Relaxed structures from a DFT study of CH3CH2CHC adsorbed on Ru(10-11)

They can include metastable forms and reference structures, such as a clean host or a free molecule. Learned potentials proposed many of the starting structures, and made any amorphous part.

A slab (C4H6Ru56), relaxed in rev-vdW-DF2 with the first 28 atoms held:
66
Lattice="9.7555 0 0 -4.8777 9.4871 0 0 0 25" pbc="T T F"
Ru 3.493 0 6
Ru 8.371 1.355 6
Ru 3.493 2.711 6
Ru -1.385 4.066 6
Ru 3.493 5.421 6
Ru -1.385 6.777 6
Ru 3.493 8.132 6
Ru 0.866 0 6.343
Ru 5.743 1.355 6.343
Ru 0.866 2.711 6.343
Ru 5.744 4.066 6.343
Ru 0.866 5.421 6.343
Ru 5.744 6.777 6.343
Ru 0.866 8.132 6.343
Ru 7.241 0 8.058
Ru 2.363 1.355 8.058
Ru 7.241 2.711 8.058
Ru 2.363 4.066 8.058
Ru -2.515 5.421 8.058
Ru 2.363 6.777 8.058
Ru -2.515 8.132 8.058
Ru 4.614 0 8.401
Ru -0.264 1.355 8.401
Ru 4.614 2.711 8.401
Ru -0.264 4.066 8.401
Ru 4.614 5.421 8.401
Ru -0.264 6.777 8.401
Ru 4.614 8.132 8.401
Ru 1.214 0.007 10.14
Ru 1.222 2.712 10.136
Ru 1.211 5.426 10.149
Ru 1.232 8.133 10.127
Ru 6.106 1.363 10.157
Ru 6.101 4.074 10.152
Ru 6.096 6.788 10.158
Ru 8.349 0.005 10.484
Ru 3.473 1.361 10.457
Ru 8.343 2.724 10.479
Ru 3.483 4.061 10.499
Ru -1.411 5.429 10.493
Ru 3.473 6.77 10.488
Ru -1.408 8.143 10.49
Ru 0.121 1.359 12.136
Ru 0.121 4.073 12.145
Ru 0.128 6.781 12.139
Ru 5.009 8.151 12.15
Ru 5.004 0.008 12.17
Ru 5.002 2.702 12.224
Ru 5.013 5.445 12.152
Ru 7.277 1.355 12.44
Ru 2.322 2.732 12.439
Ru 7.237 4.084 12.441
Ru 2.329 5.428 12.416
Ru -2.539 6.789 12.431
Ru 2.323 8.141 12.421
Ru -2.517 9.481 12.491
C 3.769 1.351 13.312
C 4.475 2.018 14.354
H 5.338 1.5 14.801
H 2.904 3.424 14.818
H 4.998 4.791 14.865
C 3.822 3.013 15.288
C 4.734 4.153 15.728
H 3.481 2.447 16.178
H 5.675 3.768 16.151
H 4.247 4.784 16.485

A slab (C4H6Ru56), relaxed in rev-vdW-DF2 with the first 28 atoms held:
66
Lattice="9.7555 0 0 -4.8777 9.4871 0 0 0 25" pbc="T T F"
Ru 3.493 0 6
Ru 8.371 1.355 6
Ru 3.493 2.711 6
Ru -1.385 4.066 6
Ru 3.493 5.421 6
Ru -1.385 6.777 6
Ru 3.493 8.132 6
Ru 0.866 0 6.343
Ru 5.743 1.355 6.343
Ru 0.866 2.711 6.343
Ru 5.744 4.066 6.343
Ru 0.866 5.421 6.343
Ru 5.744 6.777 6.343
Ru 0.866 8.132 6.343
Ru 7.241 0 8.058
Ru 2.363 1.355 8.058
Ru 7.241 2.711 8.058
Ru 2.363 4.066 8.058
Ru -2.515 5.421 8.058
Ru 2.363 6.777 8.058
Ru -2.515 8.132 8.058
Ru 4.614 0 8.401
Ru -0.264 1.355 8.401
Ru 4.614 2.711 8.401
Ru -0.264 4.066 8.401
Ru 4.614 5.421 8.401
Ru -0.264 6.777 8.401
Ru 4.614 8.132 8.401
Ru 1.23 0.011 10.126
Ru 6.105 4.069 10.149
Ru 1.224 5.432 10.146
Ru 1.213 8.138 10.14
Ru 6.094 1.359 10.159
Ru 1.213 2.72 10.151
Ru 6.105 6.786 10.151
Ru 3.47 1.369 10.487
Ru 8.345 2.712 10.494
Ru 3.483 4.075 10.492
Ru -1.415 5.423 10.482
Ru 3.474 6.782 10.455
Ru -1.405 8.136 10.486
Ru 3.471 9.484 10.493
Ru 0.126 1.365 12.141
Ru 5.012 2.701 12.149
Ru 0.122 4.072 12.143
Ru 0.123 6.782 12.141
Ru 5.002 5.431 12.206
Ru 4.997 8.137 12.176
Ru 0.133 9.479 12.152
Ru 2.32 0.007 12.418
Ru 7.213 1.351 12.431
Ru 2.332 2.716 12.421
Ru 7.235 4.057 12.445
Ru 2.33 5.41 12.439
Ru -2.481 6.793 12.439
Ru 2.36 8.146 12.492
C 3.788 6.794 13.313
C 4.395 5.979 14.317
H 3.775 5.167 14.739
H -3.634 7.176 14.79
H 6.864 4.758 14.962
C 5.482 6.412 15.277
C 6.322 5.248 15.795
H 4.997 6.925 16.131
H 5.694 4.481 16.273
H -2.686 5.588 16.525

A slab (C4H6Ru56), relaxed in rev-vdW-DF2 with the first 28 atoms held:
66
Lattice="9.7555 0 0 -4.8777 9.4871 0 0 0 25" pbc="T T F"
Ru 3.493 0 6
Ru 8.371 1.355 6
Ru 3.493 2.711 6
Ru -1.385 4.066 6
Ru 3.493 5.421 6
Ru -1.385 6.777 6
Ru 3.493 8.132 6
Ru 0.866 0 6.343
Ru 5.743 1.355 6.343
Ru 0.866 2.711 6.343
Ru 5.744 4.066 6.343
Ru 0.866 5.421 6.343
Ru 5.744 6.777 6.343
Ru 0.866 8.132 6.343
Ru 7.241 0 8.058
Ru 2.363 1.355 8.058
Ru 7.241 2.711 8.058
Ru 2.363 4.066 8.058
Ru -2.515 5.421 8.058
Ru 2.363 6.777 8.058
Ru -2.515 8.132 8.058
Ru 4.614 0 8.401
Ru -0.264 1.355 8.401
Ru 4.614 2.711 8.401
Ru -0.264 4.066 8.401
Ru 4.614 5.421 8.401
Ru -0.264 6.777 8.401
Ru 4.614 8.132 8.401
Ru 6.105 1.352 10.148
Ru 1.224 2.719 10.138
Ru 6.112 6.782 10.133
Ru 1.219 8.135 10.117
Ru 1.232 0.007 10.166
Ru 6.092 4.069 10.155
Ru 1.22 5.433 10.161
Ru 3.471 1.371 10.477
Ru 8.354 2.703 10.497
Ru 3.469 4.079 10.489
Ru -1.406 5.415 10.484
Ru 3.475 6.792 10.499
Ru -1.392 8.137 10.477
Ru 3.471 9.484 10.465
Ru 4.997 2.709 12.148
Ru 0.123 4.079 12.146
Ru 5.011 5.42 12.141
Ru 0.132 6.789 12.139
Ru 0.145 9.483 12.124
Ru 0.135 1.327 12.222
Ru 5.026 8.166 12.178
Ru 2.4 0.005 12.437
Ru 2.322 2.712 12.425
Ru 7.21 4.076 12.424
Ru 2.341 5.411 12.441
Ru -2.538 6.787 12.419
Ru 7.241 1.411 12.457
Ru 2.371 8.094 12.524
C 8.588 0.05 13.342
C 3.228 8.841 14.486
H 4.983 7.636 14.788
H 3.088 6.019 14.947
H 2.356 9.262 15.012
C 4.066 7.919 15.341
C 3.328 6.669 15.811
H 4.402 8.5 16.222
H 2.377 6.922 16.305
H 3.942 6.084 16.511

A slab (C4H6Ru56), relaxed in rev-vdW-DF2 with the first 28 atoms held:
66
Lattice="9.7555 0 0 -4.8777 9.4871 0 0 0 25" pbc="T T F"
Ru 3.493 0 6
Ru 8.371 1.355 6
Ru 3.493 2.711 6
Ru -1.385 4.066 6
Ru 3.493 5.421 6
Ru -1.385 6.777 6
Ru 3.493 8.132 6
Ru 0.866 0 6.343
Ru 5.743 1.355 6.343
Ru 0.866 2.711 6.343
Ru 5.744 4.066 6.343
Ru 0.866 5.421 6.343
Ru 5.744 6.777 6.343
Ru 0.866 8.132 6.343
Ru 7.241 0 8.058
Ru 2.363 1.355 8.058
Ru 7.241 2.711 8.058
Ru 2.363 4.066 8.058
Ru -2.515 5.421 8.058
Ru 2.363 6.777 8.058
Ru -2.515 8.132 8.058
Ru 4.614 0 8.401
Ru -0.264 1.355 8.401
Ru 4.614 2.711 8.401
Ru -0.264 4.066 8.401
Ru 4.614 5.421 8.401
Ru -0.264 6.777 8.401
Ru 4.614 8.132 8.401
Ru 1.222 0.001 10.135
Ru 1.211 2.715 10.149
Ru 1.232 5.423 10.128
Ru 6.092 6.783 10.14
Ru 6.103 1.365 10.151
Ru 6.097 4.078 10.158
Ru 1.229 8.139 10.157
Ru 8.344 0.013 10.479
Ru 3.484 1.35 10.499
Ru 8.345 2.718 10.493
Ru 3.473 4.06 10.487
Ru -1.407 5.431 10.49
Ru 3.471 6.781 10.484
Ru -1.405 8.137 10.456
Ru 0.122 1.362 12.146
Ru 5.012 2.732 12.148
Ru 0.129 4.07 12.14
Ru 5.009 5.44 12.15
Ru 4.999 8.135 12.136
Ru 0.126 6.784 12.169
Ru 0.128 9.478 12.223
Ru 2.321 0.022 12.438
Ru 7.236 1.375 12.441
Ru 2.331 2.716 12.417
Ru 7.215 4.077 12.432
Ru 2.324 5.43 12.421
Ru 2.4 8.132 12.441
Ru -2.517 6.771 12.492
C -1.114 8.131 13.31
C -0.377 8.787 14.34
H 3.042 0.83 14.781
H 0.468 8.239 14.787
C 3.873 0.3 15.289
H 4.612 1.076 15.553
H -2.294 8.345 16.292
C -1.525 9.088 16.55
H -0.712 8.567 17.076
H 2.909 0.329 17.244
